Relaxed structures from a DFT study of gaseous RuOI2; name: diiodooxoruthenium

They can include metastable forms and fragments. An ion may have rearranged or come apart. Learned potentials proposed many of the starting structures.

The neutral form of RuOI2 (2 I, 1 O and 1 Ru atoms, singlet), relaxed in ωB97X-D3(BJ):
4
pbc="F F F"
Ru -0.095 0.079 -0.275
O -0.595 0.5 -1.724
I -1.538 0.082 1.757
I 2.228 -0.66 0.242

The cation of RuOI2 (2 I, 1 O and 1 Ru atoms, charge +1, doublet), relaxed in ωB97X-D3(BJ):
4
pbc="F F F"
Ru -0.091 0.075 -0.251
O -0.608 0.506 -1.685
I -1.482 0.064 1.736
I 2.181 -0.645 0.199

The anion of RuOI2 (2 I, 1 O and 1 Ru atoms, charge -1, doublet), relaxed in ωB97X-D3(BJ):
4
pbc="F F F"
Ru -0.08 0.064 -0.218
O -0.623 0.507 -1.695
I -1.67 0.107 1.818
I 2.373 -0.678 0.095
